Relaxed structures: amorphous Ni50W30B20

A learned potential made each cell by melting and quenching, and DFT then relaxed it at 0 K.

A cell of the glass, with its volume free (20 B, 50 Ni and 30 W atoms), relaxed in r2SCAN:
100
Lattice="10.3852 0 0 0 10.3852 0 0 0 10.3852" pbc="T T T"
B 6.189 4.947 0.186
B 8.154 1.874 0.282
B 4.978 10.288 0.257
W 4.16 2.093 0.535
Ni 2.336 6.698 0.452
B 8.301 7.543 0.92
Ni 4.643 6.367 1.072
W 6.271 8.671 1.173
Ni 2.923 10.352 1.222
B 0.562 3.728 1.263
Ni 2.635 4.275 1.321
Ni 8.611 9.655 1.363
W 9.262 5.456 1.599
B 1.073 5.463 1.65
W 0.301 7.66 1.731
W 6.581 1.135 1.773
Ni 7.758 3.529 1.789
Ni 6.826 6.003 1.827
Ni 0.632 10.249 1.777
Ni 9.494 1.724 1.851
W 5.267 3.85 2.03
B 4.742 10.244 2.032
W 1.918 2.032 2.178
W 3.648 8.186 2.411
Ni 2.277 6.194 3.018
B 5.844 7.398 2.992
B 9.858 9.352 3.024
Ni 4.439 1.614 3.089
W 8.221 7.786 3.247
B 2.976 4.038 3.287
B 8.664 2.671 3.398
W 0.27 3.775 3.531
Ni 1.384 8.467 3.718
Ni 3.04 10.241 3.665
W 8.164 0.344 3.802
W 4.658 5.686 3.769
Ni 10.379 6.247 3.917
W 5.802 9.494 3.852
Ni 6.721 2.61 3.952
Ni 0.13 1.207 4.132
W 8.018 5.03 4.085
Ni 2.409 2.259 4.47
W 4.515 3.359 4.889
Ni 2.196 4.788 5.015
Ni 6.422 7.109 4.964
Ni 9.895 9.24 4.991
W 3.599 7.896 5.058
Ni 5.368 1.068 5.324
B 3.887 10.069 5.528
W 8.834 2.928 5.592
B 5.821 5.091 5.644
Ni 8.946 7.087 5.579
Ni 7.741 9.177 5.719
W 1.615 10.201 5.696
B 10.232 4.99 5.795
W 1.105 7.219 5.909
Ni 7.466 1 6.158
W 1.021 2.685 6.349
Ni 5.442 9.123 6.342
Ni 6.34 3.143 6.563
W 7.743 5.346 6.742
Ni 9.729 0.736 6.769
W 3.504 1.551 6.879
Ni 5.121 6.687 6.861
B 2.999 6.572 7.089
W 3.905 4.452 7.217
Ni 1.45 5.054 7.251
Ni 7.319 7.759 7.43
W 10.104 8.774 7.617
W 3.071 8.892 7.553
Ni 5.808 0.718 7.706
Ni 9.828 6.241 7.702
B 7.879 10.058 7.768
Ni 9.693 3.838 7.891
Ni 1.395 0.508 8.059
B 7.609 3.661 8.189
Ni 8.195 1.863 8.362
B 0.009 1.961 8.383
Ni 6.021 4.84 8.461
Ni 1.573 7.106 8.536
Ni 4.823 2.602 8.609
W 5.575 8.917 8.749
W 2.163 3.04 8.839
B 8.282 6.809 8.788
Ni 4.074 6.701 8.928
B 2.635 5.303 9.022
Ni 3.6 0.39 9.181
Ni 7.987 8.716 9.53
W 9.611 0.183 9.634
Ni 8.274 4.996 9.587
Ni 6.862 0.446 9.813
W 0.593 5.106 9.827
Ni 6.552 6.789 9.797
Ni 9.871 7.321 9.882
Ni 4.255 4.477 9.987
W 1.432 9.145 9.953
Ni 9.8 2.9 10.149
Ni 6.643 3.036 10.058
Ni 3.815 8.537 10.327
Ni 1.315 1.336 10.355

A cell of the glass, with its volume free (20 B, 50 Ni and 30 W atoms), relaxed in r2SCAN:
100
Lattice="10.4124 0 0 0 10.4124 0 0 0 10.4124" pbc="T T T"
Ni 9.497 9.479 0.063
W 7.26 1.166 0.163
W 6.651 7.654 0.183
Ni 10.376 4.719 0.335
Ni 4.042 7.506 0.434
Ni 5.229 9.864 0.445
W 1.239 0.618 0.65
B 3.775 3.768 0.786
W 9.476 7.071 0.939
Ni 8.508 3.2 1.182
Ni 3.407 1.83 1.367
W 1.767 6.73 1.368
W 5.825 3.126 1.51
B 0.658 8.934 1.517
Ni 1.932 4.142 1.712
Ni 7.178 9.77 1.741
Ni 9.365 0.803 1.813
Ni 3.024 9.378 1.797
B 10.389 3.536 2.03
W 6.983 5.519 2.035
B 7.457 7.786 2.231
W 4.286 5.476 2.32
W 5.168 8.217 2.511
Ni 9.196 9.007 2.455
W 5.15 0.689 2.683
Ni 1.166 1.98 2.686
Ni 10.298 5.359 2.677
B 9.534 2.28 2.983
Ni 7.506 1.644 3.135
B 2.899 1.015 3.153
Ni 0.512 7.584 3.249
B 2.481 8.061 3.317
Ni 8.533 3.896 3.5
Ni 8.579 6.825 3.507
W 0.909 10.048 3.535
Ni 3.326 3.182 3.586
W 2.086 5.658 3.991
Ni 7.261 8.893 3.996
W 6.108 3.666 4.104
Ni 6.211 6.633 4.245
Ni 3.244 9.739 4.211
B 6.627 0.336 4.411
W 0.489 3.518 4.436
Ni 3.969 7.285 4.425
B 7.807 5.405 4.647
Ni 9.434 1.4 4.822
W 9.508 8.674 4.885
Ni 4.409 4.987 4.995
Ni 1.951 1.404 5.126
W 4.482 1.442 5.089
Ni 5.339 9.341 5.112
Ni 9.919 5.948 5.263
Ni 6.97 1.777 5.638
W 1.76 7.984 5.563
W 8.522 3.68 6.1
W 2.579 3.831 6.089
B 3.152 6.205 6.107
Ni 6.503 5.21 6.219
Ni 7.745 10.07 6.178
W 7.726 7.374 6.266
B 0.252 4.444 6.437
W 0.151 10.244 6.452
Ni 5.297 3.065 6.715
W 4.98 7.583 6.697
W 3.077 9.851 6.786
B 8.704 1.532 6.857
Ni 1.366 5.915 7.006
W 0.398 2.289 7.101
Ni 10.194 7.671 7.15
Ni 5.387 0.272 7.17
Ni 3.259 1.827 7.457
B 8.77 9.071 7.565
W 4.413 5.141 7.692
B 1.385 8.763 7.791
W 9.154 5.436 7.871
Ni 2.873 7.378 8.038
Ni 6.981 1.77 8.077
B 2.878 3.639 8.314
Ni 6.729 4.16 8.38
Ni 6.636 6.53 8.364
Ni 1.377 0.433 8.548
Ni 9.094 0.465 8.53
Ni 0.875 4.191 8.59
B 10.294 9.128 8.632
Ni 4.577 8.92 8.813
Ni 7.014 9.483 8.755
Ni 8.649 7.67 9.024
B 5.576 0.507 9.128
W 8.844 3.071 9.116
B 4.682 6.896 9.055
Ni 0.606 6.643 9.289
B 0.405 2.093 9.423
W 4.896 2.726 9.399
Ni 3.51 0.556 9.6
Ni 2.292 2.743 9.933
W 2.766 5.346 9.86
W 1.923 8.724 10.004
Ni 8.001 5.297 10.19
Ni 5.363 5.309 10.291
B 9.583 1.368 10.367

A cell of the glass, with its volume free (20 B, 50 Ni and 30 W atoms), relaxed in r2SCAN:
100
Lattice="10.3766 0 0 0 10.3766 0 0 0 10.3766" pbc="T T T"
Ni 6.005 5.215 0.026
Ni 3.112 3.858 0.188
Ni 1.119 8.483 0.209
Ni 9.068 8.805 0.211
B 2.707 9.804 0.188
Ni 8.48 4.367 0.666
W 8.164 0.72 0.784
B 1.857 2.411 0.784
W 6.14 2.789 0.789
Ni 2.52 6.369 0.771
W 7.53 6.844 0.8
Ni 6.412 9.391 0.803
Ni 0.766 4.605 1.11
W 4.957 7.489 1.15
Ni 4.343 10.303 1.307
W 10.168 2.325 1.637
Ni 4.054 2.214 1.727
Ni 2.014 0.747 1.865
B 9.276 7.622 1.945
B 7.975 2.645 2.013
W 4.409 4.997 1.958
Ni 0.789 7.069 2.237
W 2.823 8.539 2.212
W 10.305 9.722 2.258
Ni 6.957 4.465 2.6
Ni 7.947 9.113 2.553
Ni 9.214 5.633 2.654
W 6.258 0.968 2.752
B 2.582 6.082 2.826
W 2.396 3.459 2.91
B 0.262 4.021 2.993
Ni 5.428 9.091 3.172
Ni 8.7 0.96 3.438
W 7.047 6.917 3.513
Ni 4.339 7.027 3.61
Ni 5.092 3.234 3.728
W 3.632 0.736 3.757
W 8.8 3.412 3.927
B 5.497 5.265 3.934
Ni 1.629 9.638 4.018
W 0.806 1.752 4.134
W 9.733 7.726 4.286
Ni 1.965 7.186 4.391
Ni 0.526 5.164 4.586
W 3.339 5.054 4.826
B 8.762 5.751 4.87
Ni 6.949 2.022 4.983
B 5.904 8.298 4.997
W 7.79 9.634 5.024
B 5 1.94 5.226
Ni 6.987 4.73 5.206
Ni 5.488 0.03 5.281
Ni 3.111 2.636 5.308
Ni 10.191 10.161 5.267
W 3.642 8.833 5.372
Ni 5.332 6.509 5.692
Ni 9.071 1.714 5.919
Ni 2.206 0.516 6.025
Ni 7.656 7.267 6.05
Ni 9.131 4.121 6.183
Ni 1.223 8.452 6.335
B 9.382 8.601 6.349
W 0.962 3.236 6.37
Ni 5.035 3.669 6.36
Ni 2.041 5.94 6.641
W 10.055 6.492 6.87
Ni 6.948 0.566 7.048
B 4.095 5.489 6.96
B 8.041 5.521 6.952
Ni 5.912 8.702 7.025
W 4.434 1.246 7.322
B 8.114 9.231 7.322
W 7.256 2.954 7.401
Ni 0.359 0.932 7.498
W 3.791 7.612 7.633
B 9.505 2.597 7.703
B 2.181 1.619 7.829
W 2.984 3.761 7.883
W 6.131 5.495 7.897
B 0.822 5.135 8.241
Ni 10.026 8.775 8.302
W 2.211 9.642 8.324
Ni 8.15 7.07 8.53
Ni 8.736 0.537 8.575
Ni 9.075 4.712 8.569
Ni 1.6 7.009 8.751
Ni 5.226 3.233 8.895
Ni 7.238 9.258 9.044
Ni 5.812 7.468 9.23
W 0.758 3.098 9.302
Ni 3.909 5.8 9.304
Ni 6.175 1.02 9.354
B 7.193 3.979 9.388
Ni 4.548 9.477 9.362
Ni 8.633 2.565 9.586
B 1.834 5.148 9.674
W 3.381 1.469 9.777
B 3.095 8.045 9.979
W 0.517 0.506 10.07
W 10.026 6.393 10.238

A cell of the glass, with its volume free (20 B, 50 Ni and 30 W atoms), relaxed in r2SCAN:
100
Lattice="10.4095 0 0 0 10.4095 0 0 0 10.4095" pbc="T T T"
Ni 8.036 5.903 0.186
W 0.389 2.359 0.425
Ni 2.692 4.739 0.369
W 6.517 10.249 0.671
B 7.088 1.974 0.803
Ni 5.101 2.284 0.945
W 4.996 4.995 1.027
Ni 4.132 9 1.021
Ni 8.048 8.291 1.092
Ni 1.569 6.694 1.154
Ni 5.876 7.208 1.207
W 2.147 0.718 1.52
B 4.551 0.459 1.567
Ni 6.936 3.666 1.592
Ni 9.171 4.07 1.69
Ni 1.05 4.519 2.095
W 9.697 6.586 2.222
Ni 3.602 7.14 2.214
Ni 1.583 8.768 2.227
W 9.771 10.09 2.163
Ni 8.408 1.736 2.299
Ni 3.252 3.172 2.286
B 2.866 5.242 2.32
Ni 7.288 5.786 2.552
B 5.273 3.424 2.75
B 7.605 9.961 2.88
W 0.449 2.334 3.013
W 6.074 1.247 3.21
W 5.604 8.658 3.159
Ni 3.68 10.233 3.17
Ni 8.048 8.002 3.53
W 4.684 5.501 3.65
W 1.499 6.48 3.809
Ni 1.245 0.063 3.963
Ni 9.948 4.681 3.989
Ni 10.308 8.596 3.982
W 7.373 3.63 4.175
Ni 2.231 4.064 4.23
B 6.525 6.678 4.164
B 8.318 5.945 4.261
Ni 3.121 8.254 4.272
Ni 2.958 1.696 4.371
W 8.897 0.895 4.659
B 9.298 3.097 5.007
W 4.815 3.192 4.973
Ni 7.079 9.702 4.956
Ni 9.898 6.748 5.285
W 4.794 0.153 5.411
B 6.591 1.727 5.396
W 0.808 2.146 5.577
W 5.088 7.733 5.704
Ni 7.588 7.2 5.763
B 0.331 10.366 5.781
Ni 6.015 5.331 5.936
W 3.166 5.766 5.877
Ni 1.331 8.482 5.894
Ni 0.771 4.632 6.103
B 3.296 9.021 6.107
W 8.512 4.986 6.441
W 9.176 8.964 6.442
Ni 2.919 3.035 6.576
W 2.355 0.443 6.836
Ni 6.597 3.203 6.949
Ni 7.423 0.802 6.959
Ni 9.212 2.772 7.02
B 4.594 4.269 6.991
Ni 6.754 8.923 7.168
B 6.455 6.876 7.434
Ni 4.868 1.536 7.457
Ni 10.083 0.702 7.629
W 0.353 6.63 7.611
Ni 4.535 9.513 7.701
W 2.818 7.661 7.826
B 10.205 4.392 7.977
Ni 4.761 6.034 7.989
Ni 8.241 7.265 8.195
Ni 0.682 9.109 8.163
Ni 0.999 2.793 8.331
W 2.47 4.805 8.305
B 3.047 2.128 8.368
B 8.513 1.639 8.454
Ni 6.884 5.189 8.503
B 6.179 10.32 8.626
B 8.976 5.507 8.728
W 4.852 3.636 9.118
W 8.358 9.693 9.062
Ni 1.747 0.671 9.242
Ni 6.633 1.776 9.229
Ni 8.555 3.522 9.252
W 6.021 8.116 9.429
B 1.716 6.586 9.542
B 3.854 8.724 9.469
W 4.187 0.518 9.723
Ni 3.73 6.807 10.116
W 10.035 7.583 10.073
W 0.179 4.965 10.156
Ni 2.026 8.72 10.204
Ni 2.783 2.569 10.269
Ni 8.728 1.317 10.391
Ni 0.068 10.052 10.354

A cell of the glass, with its volume free (20 B, 50 Ni and 30 W atoms), relaxed in r2SCAN:
100
Lattice="10.3873 0 0 0 10.3873 0 0 0 10.3873" pbc="T T T"
W 8.998 3.637 0.156
Ni 7.73 8.048 0.332
Ni 2.325 1.476 0.55
B 0.721 3.01 0.701
Ni 0.503 5.18 0.691
Ni 6.716 0.058 0.778
W 5.753 6.343 0.846
Ni 2.04 7.663 0.782
B 4.072 7.97 0.832
Ni 4.316 3.129 0.891
B 8.415 5.899 0.883
W 10.159 0.917 0.953
W 3.262 5.544 1.113
Ni 9.937 7.381 1.371
Ni 1.591 9.722 1.531
B 5.592 1.594 1.646
W 4.081 10.109 1.733
Ni 7.815 1.802 1.91
W 7.255 4.295 2.063
Ni 5.967 8.535 2.114
W 8.566 9.46 2.186
Ni 9.905 2.948 2.431
W 2.007 3.567 2.455
Ni 7.763 6.918 2.487
B 2.035 1.019 2.568
Ni 1.316 6.327 2.649
B 1.243 8.296 2.918
W 4.88 4.641 2.976
W 9.519 5.219 3.038
W 3.664 7.569 3.044
B 9.338 1.131 3.094
B 6.18 2.523 3.13
W 3.994 1.885 3.348
B 5.9 6.797 3.266
Ni 6.399 0.384 3.364
Ni 0.357 10.111 3.454
B 2.834 5.484 3.569
Ni 9.773 7.784 3.745
W 2.655 9.921 4.243
W 8.144 2.615 4.346
Ni 7.296 8.412 4.266
W 0.968 2.061 4.441
Ni 1.03 4.927 4.641
W 7.346 5.573 4.743
Ni 3.124 3.917 4.786
Ni 1.577 7.34 4.799
Ni 5.084 8.794 4.845
W 8.709 10.324 4.853
B 9.644 6.053 5.074
W 4.751 6.162 5.16
W 5.537 3.164 5.254
Ni 5.221 0.693 5.465
B 3.302 8.041 5.48
B 0.648 10.303 5.521
Ni 3.144 1.795 5.848
Ni 9.461 4.096 5.812
Ni 8.945 7.671 6
B 7.423 3.816 6.322
Ni 7.247 1.574 6.401
Ni 9.74 1.638 6.43
Ni 6.659 7.352 6.446
Ni 6.897 9.643 6.441
Ni 3.346 9.989 6.599
W 1.316 3.416 6.692
Ni 0.338 6.155 6.676
W 2.789 6.056 6.861
Ni 3.88 3.847 6.969
Ni 9.754 9.641 6.966
W 1.524 8.508 7.063
Ni 5.946 5.08 7.185
Ni 1.362 0.754 7.328
W 4.511 7.997 7.388
W 8.294 5.676 7.48
B 9.959 7.581 7.879
Ni 5.064 0.159 7.951
W 5.758 2.689 8.125
W 8.475 2.891 8.144
B 6.393 8.964 8.217
B 2.484 4.399 8.368
W 3.148 2.016 8.483
Ni 0.071 4.596 8.549
Ni 8.285 8.54 8.474
Ni 7.185 0.506 8.712
Ni 9.562 0.599 8.801
Ni 6.392 6.962 8.82
Ni 0.606 2.392 9.125
W 1.463 6.505 9.084
Ni 4.404 4.646 9.233
B 1.184 0.507 9.377
Ni 3.848 7.017 9.432
W 2.899 9.533 9.469
Ni 6.984 4.796 9.586
Ni 9.24 6.451 9.586
W 0.179 8.836 9.762
Ni 5.391 8.911 9.942
Ni 4.722 1.048 10.117
Ni 2.238 3.8 10.134
B 8.276 1.433 10.178
B 8.495 9.968 10.214
Ni 6.614 2.522 10.376

A cell of the glass, with its volume free (20 B, 50 Ni and 30 W atoms), relaxed in r2SCAN:
100
Lattice="10.3925 0 0 0 10.3925 0 0 0 10.3925" pbc="T T T"
W 0.981 3.859 0.099
W 3.062 5.561 0.335
Ni 5.431 5.864 0.403
Ni 5.023 0.29 0.552
Ni 2.672 1.778 0.628
Ni 7.182 4.252 0.715
Ni 4.893 3.409 0.766
Ni 7.913 6.736 0.772
W 7.099 9.366 0.839
W 9.211 2.646 1.074
W 0.618 0.392 1.218
B 5.991 7.523 1.168
Ni 0.722 6.338 1.385
Ni 9.53 8.478 1.432
B 9.542 4.95 1.487
Ni 2.929 7.578 1.64
Ni 2.918 9.99 1.702
B 1.052 2.469 1.81
Ni 6.803 2.266 1.983
Ni 2.899 3.594 2.05
Ni 4.896 8.86 2.24
Ni 4.437 1.707 2.369
W 8.665 0.293 2.59
Ni 5.246 6.558 2.788
Ni 9.142 6.394 2.858
Ni 1.066 8.849 2.858
B 10.228 2.042 3.046
Ni 8.381 4.07 2.984
W 0.68 4.311 2.984
Ni 6.221 0.258 3.081
W 5.398 4.114 3.129
Ni 3.003 5.657 3.103
W 7.258 8.132 3.102
W 2.2 1.514 3.427
B 3.987 10.36 3.482
Ni 0.979 6.631 3.967
W 3.136 7.973 3.988
Ni 7.124 5.609 4.131
Ni 9.473 8.401 4.173
W 7.734 2.21 4.32
W 0.158 0.241 4.43
B 9.431 5.296 4.441
W 3.365 3.753 4.662
W 4.906 1.638 4.865
W 5.379 9.183 4.926
Ni 7.866 10.098 4.903
Ni 10.065 3.207 4.991
B 0.623 5.086 5.269
W 4.813 6.265 5.311
Ni 2.87 10.151 5.32
Ni 1.147 8.505 5.619
W 7.399 7.487 5.711
Ni 1.734 1.715 6.042
W 6.07 3.758 6.035
Ni 9.986 6.693 5.951
Ni 8.388 4.908 6.076
B 3.733 8.261 6.146
Ni 9.625 1.313 6.372
B 8.406 2.889 6.421
Ni 1.675 3.95 6.408
W 2.28 6.404 6.411
B 0.943 10.299 6.539
Ni 7.034 1.289 6.596
B 6.815 9.557 6.673
B 4.006 4.779 6.827
W 9.241 9.254 6.808
Ni 3.82 2.702 7.069
W 4.618 0.181 7.199
Ni 6.437 5.893 7.437
Ni 5.399 8.184 7.361
B 2.356 0.473 7.53
Ni 2.813 8.717 7.806
B 5.775 2.146 7.88
W 10.161 3.765 7.851
Ni 0.558 7.837 7.911
B 7.468 8.365 7.87
W 8.786 6.468 8.08
Ni 4.21 6.439 8.296
Ni 8.67 1.553 8.433
W 7.638 3.748 8.387
Ni 2.609 4.646 8.398
Ni 1.902 2.248 8.617
W 0.483 10.386 8.7
B 2.401 6.967 8.846
W 6.642 10.301 8.825
W 5.126 4.161 8.85
Ni 4.419 1.791 9.272
Ni 0.756 5.957 9.265
Ni 6.534 7.563 9.396
Ni 8.956 8.686 9.38
Ni 2.901 0.011 9.503
B 10.354 2.033 9.451
B 7.061 5.591 9.539
B 3.208 3.359 9.933
Ni 6.807 2.052 10.019
Ni 9.129 4.974 10.001
W 4.223 8.408 10.085
B 9.806 7.064 10.276
W 1.38 8.4 10.32
Ni 8.849 0.448 10.383
